Relaxed point defects in Mn2FeNbO6 (R3)

Each is one defect in a periodic cell, named by the atoms that it adds and removes. Nearby atoms may have rearranged, and its site needn't be the most stable one. Unless it was free, the lattice is the bulk crystal's, which may come from another functional.

One O vacancy (Fe8Mn16Nb8O47, net moment 2 μB), relaxed in r2SCAN+U:
79
Lattice="5.2644 -9.1182 0 -15.7933 9.1182 0 5.2644 -3.0394 -9.3044" pbc="T T T"
Fe 7.769 -9.871 -8.79
Fe -2.841 -0.574 -8.835
Fe -0.14 -5.262 -8.735
Fe 5.176 -5.281 -8.738
O 3.458 -5.518 -7.855
O 0.503 -1.035 -7.874
O 0.942 -6.608 -7.843
O 6.215 -6.64 -7.829
O 0.485 -3.613 -7.841
O 3.591 -2.13 -7.818
O -4.49 -0.983 -7.825
O -2.104 0.933 -7.823
O -7.347 0.958 -7.811
O -7.097 3.633 -7.829
O -9.967 5.422 -7.834
Mn 2.533 -3.804 -7.267
Mn 5.128 -8.288 -7.22
Mn -5.353 0.809 -7.242
Mn -2.828 -3.882 -7.068
Nb -5.414 -2.212 -6.463
Nb -7.985 2.244 -6.458
Nb 2.522 -6.797 -6.449
Nb 0.068 -2.226 -6.37
O -1.179 -3.525 -5.691
O 1.879 -5.193 -5.575
O -3.684 -2.473 -5.582
O -0.796 -0.728 -5.562
O 6.731 -8.165 -5.531
O 4.175 -7.023 -5.512
O 4.123 -3.56 -5.51
O 1.651 -2.402 -5.46
O -5.995 -0.67 -5.502
O -3.785 1.014 -5.528
O -6.346 2.098 -5.487
O -8.633 3.862 -5.533
Mn -10.624 3.847 -4.853
Mn -0.116 -5.247 -4.849
Mn -2.761 -0.721 -4.836
Mn -7.942 -0.652 -4.728
Fe 5.16 -8.292 -4.072
Fe 2.566 -3.759 -4.059
Fe -2.769 -3.746 -4.09
Fe -5.35 0.83 -4.073
O 6.225 -9.658 -3.165
O -1.651 -5.088 -3.239
O 3.586 -5.131 -3.192
O 0.816 -3.969 -3.227
O -2.084 -2.159 -3.203
O -4.303 -0.566 -3.212
O -1.812 0.562 -3.203
O -9.963 2.423 -3.22
O -4.695 2.428 -3.198
O -9.744 5.165 -3.24
O -7.067 0.586 -3.15
O -12.611 6.977 -3.145
Mn -5.371 -2.214 -2.566
Mn -0.099 -2.23 -2.559
Mn -7.99 2.364 -2.591
Mn 2.542 -6.806 -2.547
Nb -0.098 -5.263 -1.814
Nb -8.016 -0.696 -1.756
Nb -2.725 -0.73 -1.821
Nb -10.642 3.871 -1.818
O -8.93 3.715 -1.006
O 1.557 -5.488 -0.888
O -0.734 -3.706 -0.896
O -3.784 -2.02 -0.876
O 1.498 -2.048 -0.867
O -1.071 -0.947 -0.882
O -3.393 0.824 -0.948
O -11.587 2.518 -0.911
O -6.39 2.524 -0.916
O -11.277 5.429 -0.884
O -6.343 -0.894 -0.828
O -8.639 0.841 -0.83
Mn -2.731 -3.705 -0.17
Mn -5.331 0.834 -0.249
Mn -13.265 5.355 -0.155
Mn -10.648 0.797 -0.148
